Relaxed structures from a DFT study of N on O's site in amorphous In-Zn oxide (In:Zn = 5:1)

They can include metastable forms and reference structures, such as a clean host or a free molecule. Learned potentials proposed many of the starting structures, and made any amorphous part.

A periodic cell (In60NO101Zn12, charge +1), relaxed in r2SCAN:
174
Lattice="13.2983 0 0 0 13.2983 0 0 0 13.2983" pbc="T T T"
In 2.928 0.804 0.012
In 12.533 2.142 0.036
O 5.896 11.204 0.005
Zn 6.298 13.113 0.212
In 12.533 5.346 0.252
In 6.878 5.381 0.449
O 11.051 6.863 0.386
In 7.906 10.379 0.36
In 0.707 11.702 0.406
O 0.529 3.735 0.525
In 4.253 7.5 0.484
O 8.623 8.315 0.546
O 0.81 0.64 0.606
O 3.283 2.678 0.816
In 10.916 8.977 0.757
O 2.955 12.156 0.847
O 0.616 6.843 0.857
O 12.963 9.809 0.935
In 10.136 13.028 0.861
O 2.876 8.936 1.056
O 10.038 10.891 1.158
O 3.389 5.544 1.407
O 6.25 1.054 1.671
O 11.573 1.178 1.728
Zn 10.128 3.859 1.654
O 6.003 7.087 1.669
In 5.096 2.671 1.941
O 8.746 5.495 1.891
In 1.894 3.801 2.093
O 6.113 4.461 2.243
O 11.706 4.846 2.334
Zn 10.56 6.432 2.476
In 7.906 7.816 2.492
O 7.601 9.987 2.514
O 0.762 11.789 2.553
In 0.139 0.551 2.713
O 8.997 2.679 2.669
In 1.338 7.247 2.69
Zn 4.81 5.926 2.849
O 10.201 8.358 2.836
Zn 2.773 11.826 2.788
O 9.299 12.999 2.796
Zn 13.046 10.178 2.916
In 7.592 1.012 3.19
In 9.533 10.794 3.232
O 0.85 2.399 3.282
O 3.639 3.161 3.433
In 7.793 4.378 3.5
O 1.129 5.266 3.505
In 10.496 1.427 3.671
O 3.094 7.388 3.735
O 0.067 8.472 3.73
O 2.901 0.097 3.873
O 4.072 10.889 3.914
O 6.464 12.716 4.041
O 11.45 10.465 4.097
O 12.028 0.102 4.159
O 7.702 6.636 4.243
In 6.395 10.533 4.223
O 6.535 2.622 4.309
In 12.458 4.611 4.324
O 11.037 6.21 4.628
O 5.689 8.658 4.585
In 2.298 1.892 4.735
O 4.786 5.531 4.765
In 11.514 8.329 4.766
In 3.662 9.049 4.843
O 11.287 2.967 4.853
In 2.593 5.573 5.006
O 8.439 10.826 5.04
In 4.555 12.793 5.035
O 8.791 1.087 5.079
In 4.82 3.453 5.228
Zn 6.103 6.953 5.357
O 8.354 4.335 5.463
In 11.937 11.941 5.547
In 9.197 6.171 5.765
In 7.765 12.73 5.82
O 4.143 1.386 5.873
O 2.749 3.723 5.973
O 9.793 8.23 6.024
O 0.704 1.621 6.08
O 0.11 4.883 6.215
In 7.627 2.561 6.294
O 5.798 11.565 6.271
O 2.175 6.86 6.482
O 0.455 11.563 6.544
Zn 9.127 10.03 6.75
In 11.214 2.217 6.75
O 12.533 8.283 6.761
O 3.48 9.323 6.854
O 11.553 0.185 7.049
O 10.986 10.761 7.028
O 5.711 3.522 7.164
O 6.692 0.851 7.261
In 1.085 3.326 7.324
O 5.734 7.027 7.274
In 0.285 6.589 7.433
In 0.554 0.182 7.488
O 9.318 2.61 7.479
O 8.511 11.922 7.613
In 4.576 1.611 7.877
O 9.098 6.144 7.891
In 3.566 7.403 7.871
In 12.95 10.076 7.86
In 10.523 7.728 7.992
O 12.428 2.806 8.274
In 6.552 12.198 8.33
O 2.28 1.759 8.419
Zn 6.881 8.353 8.433
In 3.923 10.597 8.427
In 10.418 12.294 8.44
In 5.872 5.193 8.462
O 8.72 9.02 8.462
O 4.405 12.725 8.532
O 11.972 6.253 8.831
O 6.033 10.186 8.933
O 1.506 7.235 9.062
O 1.793 10.526 9.094
O 1.055 4.275 9.241
O 11.537 9.079 9.302
O 12.48 11.661 9.285
In 9.012 2.559 9.436
O 4.057 5.848 9.353
N 0.066 12.867 9.423
O 3.942 8.687 9.529
O 10.139 0.763 9.691
O 7.245 4.003 9.655
In 12.223 4.265 9.798
O 6.743 6.861 9.781
O 4.935 2.014 9.878
In 8.593 5.724 9.946
In 1.75 2.425 10.343
O 10.145 4.117 10.278
In 2.006 8.839 10.344
In 9.445 9.47 10.423
O 9.956 11.532 10.386
O 6.781 12.643 10.427
In 1.858 5.714 10.534
In 4.596 0.061 10.622
O 9.785 7.242 10.745
In 11.939 7.446 10.741
In 1.593 11.969 10.674
In 12.013 0.513 10.78
In 4.912 7.267 10.802
O 4.037 11.365 10.965
In 6.032 10.531 11.069
Zn 12.093 10.532 11.149
O 2.446 0.558 11.24
O 13.035 2.332 11.187
In 8.796 13.125 11.22
In 6.288 2.721 11.254
O 0.139 8.79 11.291
O 8.266 2.035 11.388
O 2.682 3.975 11.385
O 12.94 5.65 11.395
O 7.845 9.862 11.635
O 2.619 7.284 11.789
O 12.993 12.074 11.924
O 10.916 9.276 11.984
Zn 9.47 3.603 12.107
O 8.339 5.253 12.243
O 4.984 8.882 12.225
O 1.891 10.47 12.24
O 10.764 0.679 12.43
O 4.971 0.844 12.508
O 5.16 6.059 12.497
Zn 9.346 6.902 12.694
In 3.862 4.415 12.941
O 5.827 3.562 13.056
In 1.102 8.552 13.145
In 3.863 10.546 13.105
O 10.989 3.669 13.23
O 8.246 12.619 13.191

A periodic cell (In60NO101Zn12, charge +1), relaxed in HSE06:
174
Lattice="13.2983 0 0 0 13.2983 0 0 0 13.2983" pbc="T T T"
In 2.893 0.768 0.019
O 5.907 11.153 0.047
In 12.568 2.154 0.056
In 12.544 5.356 0.26
Zn 6.293 13.071 0.254
In 6.876 5.352 0.429
O 11.056 6.863 0.379
In 7.907 10.361 0.359
In 0.723 11.673 0.405
In 4.29 7.5 0.483
O 0.802 0.621 0.607
O 0.527 3.749 0.565
O 8.621 8.309 0.552
In 10.913 8.974 0.75
O 3.275 2.665 0.791
O 0.627 6.85 0.867
O 12.971 9.793 0.917
O 2.918 12.113 0.861
In 10.116 13.011 0.864
O 2.914 8.926 1.017
O 10.03 10.878 1.171
O 3.41 5.513 1.399
O 6.3 1.065 1.68
O 11.573 1.16 1.707
Zn 10.151 3.855 1.669
O 6.023 7.036 1.656
In 5.084 2.626 1.892
O 8.75 5.466 1.893
In 1.913 3.773 2.11
O 6.15 4.384 2.195
O 11.717 4.861 2.353
Zn 10.55 6.427 2.458
In 7.906 7.808 2.485
O 7.597 9.969 2.523
O 0.737 11.783 2.55
In 0.118 0.529 2.702
O 9.02 2.669 2.691
In 1.283 7.227 2.721
Zn 4.841 5.817 2.797
O 10.193 8.342 2.825
Zn 2.764 11.828 2.808
O 9.296 13 2.795
Zn 13.008 10.174 2.901
In 7.595 1.018 3.219
In 9.5 10.803 3.23
O 0.902 2.332 3.267
O 3.672 3.109 3.41
In 7.803 4.357 3.494
O 1.135 5.242 3.519
In 10.494 1.42 3.674
O -0.001 8.46 3.71
O 2.999 7.438 3.795
O 2.896 0.059 3.944
O 4.081 10.892 3.929
O 11.408 10.467 4.089
O 6.452 12.721 4.052
O 12.019 0.104 4.16
O 7.697 6.636 4.231
In 6.381 10.545 4.214
O 6.552 2.631 4.339
In 12.442 4.635 4.352
O 11.022 6.21 4.648
O 5.674 8.681 4.588
O 4.774 5.515 4.716
In 2.307 1.869 4.752
O 11.327 2.946 4.847
In 11.475 8.325 4.752
In 3.662 9.075 4.858
In 2.607 5.593 5
O 8.412 10.844 5.036
O 8.784 1.074 5.083
In 4.56 12.8 5.067
In 4.812 3.435 5.221
Zn 6.076 6.959 5.323
O 8.359 4.34 5.454
In 11.888 11.936 5.527
In 9.182 6.179 5.754
In 7.736 12.74 5.833
O 4.152 1.393 5.901
O 2.733 3.723 5.92
O 9.781 8.236 6.022
O 0.756 1.605 6.143
O 0.092 4.883 6.242
In 7.624 2.572 6.299
O 5.792 11.591 6.29
O 2.192 6.797 6.534
O 0.386 11.543 6.536
In 11.221 2.236 6.748
Zn 9.098 10.041 6.749
O 12.519 8.283 6.75
O 3.481 9.334 6.865
O 11.528 0.194 7.032
O 10.947 10.788 7.025
O 5.697 3.546 7.158
O 6.694 0.871 7.266
In 1.115 3.338 7.337
O 5.727 7.038 7.251
In 0.288 6.605 7.432
In 0.455 0.146 7.474
O 9.325 2.608 7.465
O 8.491 11.944 7.615
In 12.869 10.076 7.835
In 4.564 1.635 7.913
O 9.121 6.154 7.872
In 3.567 7.422 7.883
In 10.514 7.739 7.979
O 12.425 2.826 8.267
In 5.868 5.229 8.425
Zn 6.867 8.379 8.441
In 3.941 10.608 8.441
In 6.549 12.235 8.358
In 10.392 12.312 8.44
O 2.375 1.896 8.463
O 8.721 9.021 8.466
O 4.421 12.743 8.579
O 11.973 6.286 8.823
O 6.034 10.212 8.945
O 1.491 7.26 9.069
O 1.854 10.57 9.124
O 1.026 4.301 9.253
O 4.076 5.865 9.344
O 11.524 9.078 9.29
O 12.483 11.653 9.28
In 9.092 2.565 9.422
N 0.044 12.844 9.416
O 3.945 8.689 9.531
O 7.284 4.056 9.587
O 10.177 0.767 9.688
In 12.219 4.319 9.748
O 6.739 6.87 9.764
O 5.026 1.996 9.91
In 8.6 5.758 9.911
O 10.165 4.149 10.256
In 2.008 8.864 10.337
In 1.747 2.451 10.367
In 9.448 9.491 10.419
O 9.92 11.544 10.355
O 6.805 12.648 10.449
In 1.823 5.743 10.539
In 4.637 0.077 10.676
O 9.788 7.249 10.737
In 11.934 7.459 10.733
In 1.604 11.996 10.668
In 12.025 0.487 10.808
In 4.912 7.266 10.796
O 4.09 11.377 11.009
In 6.05 10.536 11.081
O 2.448 0.567 11.228
O 13.058 2.276 11.23
In 6.38 2.861 11.155
Zn 12.143 10.501 11.167
In 8.815 13.138 11.237
O 8.301 2.076 11.338
O 0.14 8.783 11.293
O 2.649 4.017 11.392
O 12.916 5.664 11.394
O 7.851 9.849 11.637
O 2.593 7.301 11.771
O 13.021 12.065 11.924
O 10.909 9.284 11.98
Zn 9.511 3.64 12.089
O 8.332 5.254 12.234
O 4.997 8.864 12.212
O 1.902 10.464 12.216
O 10.71 0.594 12.405
O 5.147 6.054 12.49
O 4.888 0.725 12.613
Zn 9.345 6.909 12.682
In 3.86 4.404 12.926
O 5.82 3.553 12.976
In 1.134 8.536 13.136
In 3.872 10.542 13.092
O 11.008 3.653 13.241
O 8.24 12.596 13.191

A periodic cell (In60O102Zn12), relaxed in r2SCAN:
174
Lattice="13.2983 0 0 0 13.2983 0 0 0 13.2983" pbc="T T T"
O 5.939 11.196 0.079
Zn 6.285 13.111 0.247
In 12.535 5.338 0.285
In 0.769 11.695 0.326
O 11.052 6.878 0.408
In 7.927 10.419 0.4
In 6.843 5.406 0.47
In 4.316 7.535 0.474
O 0.793 0.62 0.554
O 0.497 3.699 0.568
O 8.587 8.353 0.583
O 3.267 2.676 0.805
In 10.967 9.002 0.769
O 2.965 12.165 0.789
O 0.645 6.797 0.938
In 10.128 13.037 0.885
O 13.018 9.837 0.958
O 2.969 8.982 1.06
O 10.07 10.908 1.187
O 3.379 5.549 1.424
Zn 10.106 3.896 1.625
O 11.575 1.18 1.69
O 5.993 7.107 1.708
O 6.123 0.944 1.81
In 5.089 2.678 1.929
O 8.738 5.542 1.894
In 1.889 3.773 2.113
O 6.086 4.484 2.266
O 11.682 4.864 2.346
Zn 10.539 6.463 2.488
In 7.871 7.873 2.535
O 0.851 11.793 2.518
O 8.962 2.686 2.566
O 7.645 10.04 2.605
In 0.149 0.518 2.66
In 1.322 7.201 2.785
Zn 2.882 11.875 2.751
O 9.294 13.001 2.833
Zn 4.769 5.927 2.874
O 10.227 8.403 2.852
Zn 13.095 10.228 2.954
In 7.567 1.002 3.24
O 0.882 2.331 3.291
In 9.598 10.79 3.264
O 3.629 3.165 3.438
In 7.794 4.375 3.462
In 10.534 1.467 3.603
O 1.122 5.225 3.562
O 0.067 8.492 3.745
O 3.112 7.376 3.771
O 4.203 10.931 3.841
O 3.027 0.095 3.909
O 12.034 0.068 4.086
O 11.502 10.484 4.175
O 6.519 2.661 4.308
In 12.418 4.631 4.341
O 7.669 6.665 4.257
In 6.504 10.615 4.375
O 6.64 12.748 4.394
O 11.005 6.233 4.629
O 5.778 8.721 4.639
In 2.302 1.839 4.76
O 11.364 2.926 4.837
O 4.774 5.524 4.808
In 11.516 8.338 4.791
In 3.737 9.111 4.751
O 8.857 1.34 4.954
In 2.599 5.527 5.056
O 8.575 10.897 5.126
In 4.643 12.842 5.128
In 4.802 3.435 5.234
O 8.405 4.36 5.394
Zn 6.08 6.977 5.395
In 11.961 12.023 5.598
In 9.154 6.207 5.766
In 8.387 12.897 5.92
O 4.195 1.423 5.955
O 2.688 3.652 5.992
O 9.778 8.244 6.059
O 0.799 1.334 6.17
In 7.632 2.647 6.278
O 0.013 4.775 6.251
O 5.435 11.436 6.467
O 10.686 0.133 6.64
O 2.089 6.713 6.567
O 0.384 11.473 6.579
In 11.082 2.196 6.731
O 3.33 9.266 6.742
O 12.47 8.158 6.781
Zn 9.162 9.997 6.847
O 7.11 0.827 7.187
O 5.694 3.552 7.199
O 11.046 10.787 7.174
In 0.968 3.176 7.31
O 5.684 7.073 7.299
O 9.296 2.876 7.499
In 0.213 6.456 7.494
In 1.212 13.181 7.575
O 8.531 11.762 7.697
O 8.961 6.142 7.904
In 3.463 7.457 7.872
In 12.859 9.942 7.852
In 4.477 1.823 7.985
In 10.451 7.636 8.041
In 4.105 10.69 8.086
O 12.339 2.717 8.232
In 6.642 12.318 8.295
In 10.409 12.371 8.444
O 2.309 1.791 8.451
In 5.829 5.255 8.502
Zn 6.871 8.38 8.484
O 8.723 8.988 8.541
O 2.463 11.865 8.587
O 4.748 13.108 8.563
O 11.882 6.139 8.862
O 6.059 10.222 8.926
O 1.396 7.218 9.103
O 0.985 4.223 9.221
O 13.159 13.023 9.19
O 3.991 5.914 9.34
In 8.916 2.59 9.428
O 11.449 8.939 9.359
O 3.746 8.865 9.461
O 0.511 10.268 9.649
O 10.077 0.826 9.658
O 7.183 4.04 9.701
In 12.158 4.136 9.807
O 6.666 6.898 9.824
O 4.794 2.223 10.015
In 8.521 5.744 10.008
O 10.085 4.12 10.296
In 1.71 2.424 10.37
In 1.867 8.848 10.383
In 9.564 9.55 10.437
O 10.251 11.623 10.387
In 1.486 12.01 10.436
O 6.905 12.694 10.429
In 4.592 0.13 10.61
In 1.758 5.705 10.551
In 11.976 0.381 10.737
O 9.734 7.234 10.824
In 4.782 7.348 10.779
In 11.867 7.293 10.785
In 6.116 10.61 11.038
O 12.972 2.255 11.147
O 4.179 11.445 11.057
O 2.408 0.547 11.21
Zn 12.403 10.255 11.181
In 8.842 13.136 11.248
In 6.266 2.729 11.333
O 8.248 2.067 11.422
O 2.58 3.999 11.437
O 12.899 5.509 11.414
O 0.114 8.422 11.534
O 7.977 10.072 11.626
O 2.682 7.262 11.765
O 13.057 12.048 11.798
O 10.949 9.331 12.026
Zn 9.445 3.603 12.119
O 1.903 10.399 12.146
O 5.056 8.905 12.19
O 8.314 5.261 12.288
O 10.76 0.637 12.413
O 5.004 0.879 12.516
O 5.159 6.075 12.484
Zn 9.311 6.921 12.761
In 3.829 4.455 12.94
In 3.898 10.575 13.023
O 5.792 3.575 13.132
O 10.983 3.676 13.219
O 8.251 12.674 13.233
In 2.923 0.815 13.264
In 12.507 2.128 13.278
In 1.191 8.518 13.265

A periodic cell (In60NO101Zn12, net moment 1 μB), relaxed in r2SCAN:
174
Lattice="13.2983 0 0 0 13.2983 0 0 0 13.2983" pbc="T T T"
O 5.934 11.217 0.052
Zn 6.297 13.139 0.247
In 12.522 5.34 0.278
In 0.752 11.709 0.333
O 11.049 6.892 0.389
In 7.93 10.434 0.383
In 6.837 5.422 0.474
In 4.297 7.521 0.473
O 0.779 0.627 0.566
O 0.484 3.699 0.566
O 8.588 8.369 0.572
O 3.259 2.688 0.826
In 10.958 9.017 0.753
O 2.936 12.162 0.791
O 0.634 6.799 0.931
O 13.017 9.854 0.943
In 10.124 13.057 0.883
O 2.96 8.964 1.083
O 10.062 10.924 1.177
O 3.37 5.571 1.421
Zn 10.099 3.896 1.623
O 11.554 1.211 1.709
O 5.987 7.123 1.7
O 6.11 0.953 1.818
O 8.724 5.551 1.885
In 5.075 2.686 1.967
In 1.866 3.776 2.119
O 6.066 4.503 2.267
O 11.671 4.875 2.341
Zn 10.528 6.47 2.478
In 7.868 7.894 2.525
O 0.833 11.806 2.527
O 8.945 2.705 2.568
O 7.638 10.061 2.593
In 0.128 0.537 2.665
In 1.318 7.206 2.778
O 10.218 8.404 2.837
Zn 2.849 11.889 2.765
O 9.282 13.013 2.828
Zn 4.76 5.946 2.882
Zn 13.087 10.23 2.949
In 7.55 1.006 3.247
O 0.864 2.344 3.309
In 9.587 10.811 3.26
O 3.603 3.203 3.454
In 7.777 4.384 3.459
In 10.514 1.471 3.615
O 1.105 5.234 3.564
O 0.052 8.491 3.732
O 3.109 7.374 3.765
O 4.177 10.947 3.841
O 3.063 0.145 3.858
O 12.023 0.072 4.088
O 7.665 6.691 4.242
O 11.489 10.485 4.15
O 6.482 2.667 4.29
In 12.402 4.632 4.341
In 6.511 10.628 4.383
O 6.637 12.75 4.395
O 10.988 6.232 4.629
O 5.771 8.739 4.628
In 3.728 9.119 4.728
In 2.295 1.84 4.767
O 11.338 2.936 4.841
O 4.767 5.537 4.819
In 11.498 8.345 4.782
O 8.819 1.371 4.941
In 2.592 5.521 5.051
O 8.572 10.915 5.13
In 4.646 12.862 5.108
In 4.79 3.446 5.25
O 8.307 4.401 5.416
Zn 6.08 6.994 5.385
In 11.961 12.011 5.589
In 9.138 6.221 5.763
In 8.434 12.917 5.946
O 4.184 1.426 5.962
O 2.675 3.653 6.009
O 9.762 8.255 6.051
O 0.81 1.305 6.176
In 7.614 2.653 6.283
O 13.286 4.745 6.259
O 0.416 11.41 6.506
O 5.425 11.451 6.463
O 10.613 0.127 6.557
O 2.069 6.714 6.554
In 11.069 2.177 6.728
O 3.32 9.266 6.721
O 12.455 8.143 6.772
Zn 9.165 10.022 6.857
O 11.046 10.765 7.129
O 7.114 0.83 7.191
O 5.674 3.552 7.212
In 0.957 3.149 7.314
O 5.68 7.095 7.29
O 9.296 2.902 7.486
In 0.193 6.438 7.479
In 1.139 13.129 7.594
O 8.558 11.78 7.733
In 12.862 9.94 7.83
O 8.958 6.165 7.902
In 3.453 7.461 7.852
In 4.445 1.82 7.995
In 10.453 7.658 8.029
In 4.098 10.699 8.043
O 12.331 2.665 8.244
In 6.65 12.319 8.29
In 10.502 12.392 8.444
O 2.283 1.775 8.47
In 5.825 5.276 8.482
Zn 6.872 8.395 8.489
O 8.721 8.999 8.545
O 2.462 11.884 8.588
O 4.756 13.117 8.586
O 11.868 6.139 8.861
O 6.03 10.234 8.935
N 12.672 13.007 8.861
O 1.376 7.2 9.084
O 0.969 4.217 9.217
O 3.982 5.927 9.32
O 11.467 8.958 9.348
In 8.914 2.6 9.42
O 3.714 8.881 9.446
O 0.536 10.352 9.631
O 9.992 0.829 9.682
O 7.189 4.072 9.68
In 12.151 4.129 9.804
O 6.651 6.914 9.821
O 4.814 2.254 10.018
In 8.524 5.771 9.996
O 10.081 4.137 10.29
In 1.826 8.82 10.345
In 1.72 2.431 10.385
In 9.556 9.576 10.44
O 10.216 11.627 10.407
In 1.74 5.699 10.547
O 6.851 12.678 10.453
In 4.675 0.177 10.636
In 1.825 11.883 10.573
In 12.014 0.364 10.748
O 9.73 7.261 10.825
In 11.858 7.303 10.777
In 4.759 7.354 10.768
In 6.065 10.605 11.044
O 12.983 2.26 11.139
Zn 12.417 10.3 11.139
O 4.082 11.501 11.086
O 2.433 0.573 11.219
In 8.819 13.13 11.216
In 6.285 2.833 11.31
O 8.232 2.097 11.435
O 2.585 4.01 11.437
O 12.894 5.518 11.409
O 0.104 8.444 11.512
O 7.941 10.066 11.617
O 2.663 7.261 11.749
O 13.213 12.074 11.708
O 10.969 9.376 12.013
Zn 9.434 3.619 12.112
O 5.026 8.923 12.177
O 1.931 10.341 12.184
O 8.296 5.276 12.275
O 10.851 0.636 12.439
O 5.147 6.084 12.471
O 4.986 0.887 12.557
Zn 9.302 6.927 12.757
In 3.824 4.456 12.953
O 5.787 3.593 13.136
In 3.904 10.563 13.09
O 10.971 3.688 13.213
O 8.257 12.699 13.213
In 2.921 0.824 13.28
In 12.487 2.127 13.273
In 1.182 8.511 13.253

A periodic cell (In60NO101Zn12, net moment 1 μB), relaxed in HSE06:
174
Lattice="13.2983 0 0 0 13.2983 0 0 0 13.2983" pbc="T T T"
O 5.943 11.181 0.065
In 12.527 5.339 0.289
In 0.76 11.685 0.336
Zn 6.293 13.108 0.274
O 11.057 6.894 0.394
In 7.936 10.416 0.366
In 6.833 5.398 0.466
In 4.327 7.514 0.466
O 0.762 0.601 0.569
O 0.462 3.69 0.597
O 8.587 8.362 0.573
In 10.96 9.018 0.746
O 3.244 2.676 0.799
O 2.913 12.126 0.8
O 0.647 6.798 0.936
O 13.028 9.841 0.932
In 10.109 13.048 0.88
O 2.991 8.947 1.041
O 10.052 10.918 1.181
O 3.394 5.544 1.403
Zn 10.113 3.904 1.647
O 11.547 1.191 1.713
O 6.002 7.078 1.687
O 6.156 0.971 1.821
In 5.063 2.654 1.905
O 8.726 5.536 1.899
In 1.871 3.738 2.125
O 6.105 4.434 2.235
O 11.681 4.893 2.363
Zn 10.529 6.479 2.471
In 7.877 7.88 2.512
O 0.818 11.799 2.529
O 8.966 2.704 2.597
O 7.642 10.043 2.581
In 0.107 0.512 2.663
Zn 4.778 5.851 2.839
In 1.27 7.184 2.799
O 10.22 8.408 2.827
Zn 2.85 11.89 2.784
O 9.273 13.011 2.817
Zn 13.064 10.226 2.945
In 7.552 1.011 3.273
O 0.914 2.278 3.292
In 9.572 10.816 3.256
O 3.637 3.155 3.426
In 7.789 4.363 3.465
In 10.514 1.46 3.618
O 1.111 5.207 3.564
O 0.005 8.478 3.718
O 3.034 7.402 3.799
O 4.191 10.931 3.843
O 3.057 0.1 3.937
O 12.02 0.075 4.106
O 7.675 6.71 4.238
O 11.465 10.495 4.155
O 6.504 2.67 4.334
In 6.493 10.635 4.321
In 12.386 4.648 4.365
O 6.613 12.742 4.393
O 10.984 6.244 4.649
O 5.762 8.763 4.636
In 3.726 9.121 4.732
In 2.302 1.821 4.783
O 11.358 2.925 4.837
O 4.753 5.524 4.775
In 11.481 8.354 4.784
O 8.829 1.35 4.944
In 2.591 5.536 5.045
O 8.545 10.927 5.115
In 4.782 3.433 5.24
In 4.653 12.875 5.156
O 8.294 4.42 5.423
Zn 6.065 7 5.352
In 11.939 12.011 5.597
In 9.136 6.235 5.756
O 4.187 1.443 5.991
O 2.661 3.656 5.964
In 8.418 12.912 5.951
O 9.768 8.266 6.052
O 0.838 1.315 6.214
In 7.61 2.654 6.281
O 13.292 4.771 6.264
O 0.385 11.426 6.524
O 5.38 11.49 6.518
O 10.615 0.131 6.573
O 2.092 6.677 6.585
In 11.066 2.175 6.716
O 3.328 9.255 6.721
O 12.462 8.168 6.777
Zn 9.154 10.04 6.856
O 11.035 10.781 7.146
O 7.11 0.824 7.162
O 5.654 3.569 7.211
In 0.962 3.17 7.316
O 5.686 7.098 7.266
O 9.29 2.876 7.476
In 0.2 6.465 7.473
In 1.119 13.125 7.609
O 8.534 11.797 7.735
In 12.847 9.959 7.842
O 9.004 6.185 7.888
In 3.465 7.461 7.853
In 4.427 1.855 8.028
In 10.467 7.689 8.017
In 4.079 10.686 8.048
O 12.315 2.712 8.215
In 6.621 12.344 8.293
In 5.834 5.305 8.446
O 2.289 1.834 8.494
Zn 6.87 8.423 8.499
In 10.48 12.404 8.45
O 8.731 9.007 8.552
O 2.473 11.911 8.589
O 4.765 13.186 8.641
O 11.882 6.169 8.856
O 6.011 10.251 8.944
N 12.658 13.006 8.876
O 1.373 7.186 9.093
O 0.949 4.22 9.23
O 4.016 5.94 9.305
In 8.975 2.616 9.415
O 3.704 8.875 9.439
O 11.466 8.967 9.354
O 7.23 4.127 9.622
O 0.564 10.338 9.618
O 10.001 0.832 9.699
In 12.15 4.164 9.768
O 6.656 6.926 9.805
In 8.54 5.811 9.961
O 4.861 2.278 10.054
O 10.099 4.167 10.275
In 1.826 8.804 10.34
In 1.695 2.436 10.402
In 9.561 9.589 10.444
O 10.177 11.636 10.396
O 6.856 12.675 10.46
In 1.699 5.701 10.563
In 1.855 11.876 10.575
In 4.703 0.21 10.681
In 12.026 0.342 10.773
In 4.757 7.346 10.761
O 9.744 7.259 10.829
In 11.861 7.309 10.766
In 6.067 10.613 11.043
O 4.097 11.516 11.095
O 2.421 0.576 11.216
O 12.982 2.232 11.158
In 6.351 2.973 11.232
Zn 12.452 10.278 11.151
In 8.811 13.139 11.206
O 8.242 2.14 11.394
O 2.56 4.023 11.436
O 12.876 5.523 11.413
O 0.107 8.43 11.517
O 7.931 10.041 11.611
O 2.652 7.251 11.729
O 13.237 12.055 11.708
O 10.968 9.387 12.014
Zn 9.459 3.652 12.098
O 5.024 8.913 12.156
O 1.941 10.325 12.167
O 8.282 5.278 12.273
O 10.865 0.613 12.452
O 5.141 6.077 12.462
O 4.912 0.795 12.637
Zn 9.307 6.924 12.755
In 3.816 4.447 12.931
O 5.773 3.588 13.079
In 3.908 10.556 13.075
O 10.973 3.683 13.231
In 1.205 8.493 13.245
O 8.263 12.693 13.192
In 2.881 0.793 13.281
In 12.48 2.119 13.284
